Relaxed crystal structures

NH4CoPO4·6H2O (Pmn21), relaxed in r2SCAN+U+rVV10:
{"group": "Pmn2_1", "cell": {"a": 6.896, "b": 6.081, "c": 11.132}, "sites": [["N", "2a", 0, 0.1199, 0.0007], ["H", "2a", 0, 0.1434, 0.0917], ["H", "2a", 0, 0.2679, 0.953], ["H", "2a", 0, 0.6778, 0.398], ["H", "2a", 0, 0.7773, 0.5308], ["H", "4b", 0.1172, 0.5111, 0.2434], ["H", "4b", 0.1204, 0.0255, 0.981], ["H", "4b", 0.2037, 0.298, 0.5536], ["H", "4b", 0.1793, 0.879, 0.7192], ["H", "4b", 0.2473, 0.8731, 0.2298], ["H", "4b", 0.177, 0.663, 0.9325], ["Co", "2a", 0, 0.1309, 0.3618], ["P", "2a", 0, 0.4985, 0.7334], ["O", "2a", 0, 0.4558, 0.2864], ["O", "2a", 0, 0.5135, 0.8718], ["O", "2a", 0, 0.7325, 0.6791], ["O", "2a", 0, 0.8148, 0.4441], ["O", "4b", 0.184, 0.3774, 0.6906], ["O", "4b", 0.2063, 0.0279, 0.2404], ["O", "4b", 0.2292, 0.2355, 0.472]]}

CoO2 (C2/m), relaxed in r2SCAN+U+rVV10:
{"group": "C2/m", "cell": {"a": 13.025, "b": 2.839, "c": 9.067, "beta": 132.42}, "sites": [["Co", "4i", 0.1464, 0, 0.4758], ["Co", "4i", 0.3378, 0, 0.1812], ["O", "4i", 0.0408, 0, 0.7243], ["O", "4i", 0.29, 0, 0.9377], ["O", "4i", 0.3376, 0, 0.6434], ["O", "4i", 0.3553, 0, 0.3955]]}

Co3(PO4)2 (P21/c), relaxed in r2SCAN+U+rVV10:
{"group": "P2_1/c", "cell": {"a": 5.067, "b": 8.327, "c": 8.747, "beta": 121.28}, "sites": [["Co", "2a", 0, 0, 0], ["Co", "4e", 0.0174, 0.1389, 0.6153], ["P", "4e", 0.3472, 0.6952, 0.3056], ["O", "4e", 0.2006, 0.6351, 0.7463], ["O", "4e", 0.191, 0.5794, 0.1447], ["O", "4e", 0.2841, 0.6441, 0.4518], ["O", "4e", 0.3048, 0.1957, 0.1238]]}

CoPO4 (Cc), relaxed in r2SCAN+U+rVV10:
{"group": "Cc", "cell": {"a": 8.306, "b": 5.235, "c": 8.627, "beta": 108.65}, "sites": [["Co", "4a", 0, 0.2081, 0], ["P", "4a", 0.1178, 0.3021, 0.3688], ["O", "4a", 0.055, 0.1246, 0.4797], ["O", "4a", 0.1473, 0.432, 0.9481], ["O", "4a", 0.2868, 0.2124, 0.3502], ["O", "4a", 0.4827, 0.1908, 0.6985]]}

Co2(PO4)(OH) (Pnnm), relaxed in r2SCAN+U+rVV10:
{"group": "Pnnm", "cell": {"a": 8.037, "b": 8.319, "c": 5.964}, "sites": [["Co", "4e", 0, 0, 0.2452], ["Co", "4g", 0.141, 0.3719, 0], ["H", "4g", 0.2281, 0.0849, 0], ["P", "4g", 0.2479, 0.7431, 0], ["O", "4g", 0.1092, 0.6144, 0], ["O", "4g", 0.1159, 0.1265, 0], ["O", "4g", 0.4145, 0.6502, 0], ["O", "8h", 0.2309, 0.8508, 0.2093]]}

Co(NO3)2·2H2O (P21/c), relaxed in r2SCAN+U:
{"group": "P2_1/c", "cell": {"a": 5.656, "b": 8.672, "c": 7.986, "beta": 131.29}, "sites": [["Co", "2a", 0, 0, 0], ["N", "4e", 0.0672, 0.2055, 0.3342], ["H", "4e", 0.3831, 0.977, 0.7843], ["H", "4e", 0.4874, 0.618, 0.179], ["O", "4e", 0.0547, 0.5803, 0.2757], ["O", "4e", 0.0659, 0.732, 0.6044], ["O", "4e", 0.3015, 0.2387, 0.878], ["O", "4e", 0.4783, 0.0203, 0.2483]]}

Co2P3O10 (P-1), relaxed in r2SCAN+U+rVV10:
{"group": "P-1", "cell": {"a": 7.367, "b": 8.583, "c": 7.715, "alpha": 92.34, "beta": 103.12, "gamma": 126.99}, "sites": [["Co", "2i", 0.2843, 0.2638, 0.4568], ["Co", "2i", 0.3764, 0.7602, -0.0422], ["P", "2i", 0.1636, 0.5275, 0.2625], ["P", "2i", 0.2676, 0.9147, 0.2596], ["P", "2i", 0.1659, 0.1482, 0.8175], ["O", "2i", -0.0262, 0.1543, 0.8809], ["O", "2i", 0.1023, 0.6424, 0.7646], ["O", "2i", 0.0408, 0.9363, 0.7234], ["O", "2i", 0.2011, 0.7264, 0.3373], ["O", "2i", 0.3214, 0.5119, 0.4116], ["O", "2i", 0.2262, 0.5493, 0.0868], ["O", "2i", 0.4318, 0.9603, 0.1441], ["O", "2i", 0.2674, 0.3014, 0.7048], ["O", "2i", 0.365, 0.082, 0.4115], ["O", "2i", 0.351, 0.2125, 1.0055]]}
